Relaxed structures from a DFT study of the etch step (*Si)2(*SiF)GeF + F(g) → (*Si)2GeF2 + *SiF• (F• breaking the Ge-Si dimer bond, from the Ge side) on Si0.5Ge0.5(100)-(2×1), with one F on each dimer atom

They can include metastable forms and reference structures, such as a clean host or a free molecule. Learned potentials proposed many of the starting structures, and made any amorphous part.

A slab (F9Ge28H16Si28, net moment 1 μB), relaxed in r2SCAN+rVV10 with the first 32 atoms held:
81
Lattice="11.0667 0 0 0 11.0667 0 0 0 25" pbc="T T F"
H 3.598 0.842 6.015
H 9.121 0.841 6.006
H 4.704 1.916 6.021
H 10.257 1.954 6.036
H 0.807 3.582 6.037
H 6.372 3.599 6.017
H 1.93 4.685 6.029
H 7.483 4.721 6.046
H 9.133 6.326 6.044
H 3.584 6.371 6
H 4.724 7.488 6.036
H 10.237 7.505 6.044
H 0.831 9.102 6.049
H 6.342 9.119 6.042
H 1.928 10.234 6.017
H 7.467 10.225 6.018
Ge 2.767 0 6.959
Ge 8.3 0 6.959
Si 0 2.767 6.959
Ge 5.533 2.767 6.959
Ge 2.767 5.533 6.959
Si 8.3 5.533 6.959
Si 0 8.3 6.959
Si 5.533 8.3 6.959
Si 1.383 1.383 8.343
Ge 6.917 1.383 8.343
Si 4.15 4.15 8.343
Ge 9.683 4.15 8.343
Si 1.383 6.917 8.343
Si 6.917 6.917 8.343
Ge 4.15 9.683 8.343
Ge 9.683 9.683 8.343
Si 2.729 2.803 9.676
Si 0.049 5.516 9.705
Ge 5.545 5.525 9.722
Ge 2.739 8.287 9.736
Si 8.259 8.304 9.689
Si 5.546 11.051 9.72
Ge 0.004 0.033 9.761
Ge 8.322 2.755 9.781
Ge 4.119 1.388 11.007
Ge 9.664 6.904 10.998
Si 1.37 4.128 11.123
Si 6.942 4.168 11.094
Si 1.388 9.689 11.088
Si 9.708 1.402 11.187
Ge 4.156 6.923 11.178
Ge 6.908 9.667 11.162
Ge 5.546 2.772 12.41
Si 8.309 5.548 12.4
Ge 11.046 8.299 12.418
Si 2.773 11.046 12.386
Si 0.031 2.745 12.531
Ge 8.341 0.022 12.602
Ge 2.748 5.495 12.577
Si 5.514 8.297 12.598
Si 1.427 1.303 13.807
Si 6.917 6.819 13.818
Ge 9.664 4.188 13.853
Ge 1.33 6.954 13.945
Si 9.8 9.693 13.897
Si 4.121 9.761 13.852
Ge 6.836 1.391 13.972
Ge 4.206 4.111 13.959
Ge 3.265 2.17 15.085
Ge 7.764 3.322 15.127
Si 6.034 5.085 15.143
Ge 8.243 8.343 15.101
Ge 2.265 8.892 15.094
Si 0.511 10.635 15.103
Si 5.005 0.431 15.155
Si 10.707 5.855 15.183
F 7.022 9.534 15.566
F 0.15 5.291 16.58
F 5.688 5.542 16.628
F 0.131 11.064 16.588
F 5.237 0.123 16.694
F 2.749 2.561 16.703
F 8.74 7.776 16.663
F 2.717 8.5 16.729
F 8.247 2.965 16.761

A slab (F9Ge28H16Si28, net moment 1 μB), relaxed in r2SCAN+rVV10 with the first 32 atoms held:
81
Lattice="11.0667 0 0 0 11.0667 0 0 0 25" pbc="T T F"
H 3.598 0.842 6.015
H 9.121 0.841 6.005
H 4.704 1.916 6.021
H 10.257 1.954 6.036
H 0.807 3.582 6.037
H 6.372 3.599 6.016
H 1.93 4.685 6.029
H 7.483 4.721 6.046
H 9.133 6.326 6.044
H 3.584 6.371 6
H 4.724 7.489 6.036
H 10.237 7.505 6.044
H 0.831 9.102 6.049
H 6.342 9.119 6.042
H 1.928 10.234 6.016
H 7.467 10.225 6.018
Ge 2.767 0 6.959
Ge 8.3 0 6.959
Si 0 2.767 6.959
Ge 5.533 2.767 6.959
Ge 2.767 5.533 6.959
Si 8.3 5.533 6.959
Si 0 8.3 6.959
Si 5.533 8.3 6.959
Si 1.383 1.383 8.343
Ge 6.917 1.383 8.343
Si 4.15 4.15 8.343
Ge 9.683 4.15 8.343
Si 1.383 6.917 8.343
Si 6.917 6.917 8.343
Ge 4.15 9.683 8.343
Ge 9.683 9.683 8.343
Si 2.728 2.805 9.679
Si 0.052 5.513 9.705
Ge 5.552 5.519 9.724
Ge 2.738 8.285 9.736
Si 8.257 8.306 9.684
Si 5.542 11.056 9.718
Ge 0.009 0.027 9.763
Ge 8.324 2.756 9.781
Ge 4.117 1.39 11.011
Ge 9.663 6.905 10.987
Si 1.371 4.128 11.131
Si 6.948 4.164 11.104
Si 1.391 9.683 11.098
Si 9.717 1.407 11.179
Ge 4.151 6.912 11.17
Ge 6.905 9.67 11.153
Ge 5.541 2.775 12.419
Si 8.313 5.564 12.402
Ge 11.029 8.293 12.422
Si 2.768 11.05 12.394
Si 0.025 2.75 12.538
Ge 8.337 0.036 12.579
Ge 2.743 5.502 12.587
Si 5.501 8.3 12.577
Si 1.429 1.311 13.823
Si 6.893 6.828 13.796
Si 4.118 9.753 13.847
Ge 9.667 4.211 13.853
Ge 1.305 6.949 13.95
Si 9.793 9.72 13.874
Ge 6.844 1.39 13.968
Ge 4.2 4.109 13.976
Ge 8.292 8.298 15.046
Si 5.016 0.418 15.141
Ge 3.281 2.152 15.104
Ge 7.774 3.325 15.119
Si 6.038 5.087 15.14
Ge 2.26 8.881 15.088
Si 0.51 10.633 15.101
Si 0.077 5.412 15.313
F 1.191 4.29 15.658
F 7.212 9.333 15.945
F 9.144 7.38 16.265
F 5.71 5.553 16.627
F 0.12 11.046 16.589
F 5.28 0.08 16.669
F 2.707 8.485 16.726
F 2.879 2.417 16.776
F 8.269 2.975 16.754

A slab (F9Ge28H16Si28, net moment 1 μB), relaxed in r2SCAN+rVV10 with the first 32 atoms held:
81
Lattice="11.0667 0 0 0 11.0667 0 0 0 25" pbc="T T F"
H 3.598 0.842 6.015
H 9.121 0.841 6.005
H 4.704 1.916 6.021
H 10.257 1.954 6.036
H 0.807 3.582 6.037
H 6.372 3.599 6.016
H 1.93 4.685 6.029
H 7.483 4.721 6.046
H 9.133 6.326 6.044
H 3.584 6.371 6
H 4.724 7.489 6.036
H 10.237 7.505 6.044
H 0.831 9.102 6.049
H 6.342 9.119 6.042
H 1.928 10.234 6.016
H 7.467 10.225 6.018
Ge 2.767 0 6.959
Ge 8.3 0 6.959
Si 0 2.767 6.959
Ge 5.533 2.767 6.959
Ge 2.767 5.533 6.959
Si 8.3 5.533 6.959
Si 0 8.3 6.959
Si 5.533 8.3 6.959
Si 1.383 1.383 8.343
Ge 6.917 1.383 8.343
Si 4.15 4.15 8.343
Ge 9.683 4.15 8.343
Si 1.383 6.917 8.343
Si 6.917 6.917 8.343
Ge 4.15 9.683 8.343
Ge 9.683 9.683 8.343
Si 2.728 2.804 9.678
Si 0.052 5.513 9.704
Ge 5.551 5.52 9.724
Ge 2.738 8.285 9.736
Si 8.256 8.307 9.683
Si 5.542 11.056 9.718
Ge 0.009 0.027 9.763
Ge 8.324 2.755 9.781
Ge 4.117 1.39 11.012
Ge 9.662 6.906 10.985
Si 1.371 4.128 11.129
Si 6.947 4.164 11.104
Si 1.391 9.684 11.098
Si 9.716 1.406 11.179
Ge 4.152 6.914 11.171
Ge 6.905 9.67 11.154
Ge 5.541 2.775 12.421
Si 8.314 5.564 12.4
Ge 11.029 8.293 12.419
Si 2.769 11.05 12.396
Si 0.025 2.75 12.537
Ge 8.337 0.034 12.581
Ge 2.744 5.502 12.585
Si 5.502 8.3 12.579
Si 1.428 1.312 13.823
Ge 9.667 4.21 13.849
Si 6.896 6.826 13.797
Si 4.12 9.754 13.85
Ge 1.305 6.95 13.943
Si 9.794 9.717 13.875
Ge 6.843 1.39 13.97
Ge 4.199 4.111 13.976
Ge 8.272 8.318 15.05
Si 5.015 0.421 15.144
Ge 3.28 2.154 15.104
Ge 7.775 3.325 15.118
Si 6.039 5.087 15.14
Ge 2.26 8.88 15.087
Si 0.511 10.632 15.101
Si 0.058 5.434 15.305
F 1.16 4.325 15.715
F 7.149 9.399 15.843
F 9.054 7.469 16.355
F 5.713 5.553 16.627
F 0.121 11.044 16.589
F 5.265 0.094 16.678
F 2.703 8.479 16.724
F 2.871 2.425 16.773
F 8.272 2.979 16.752
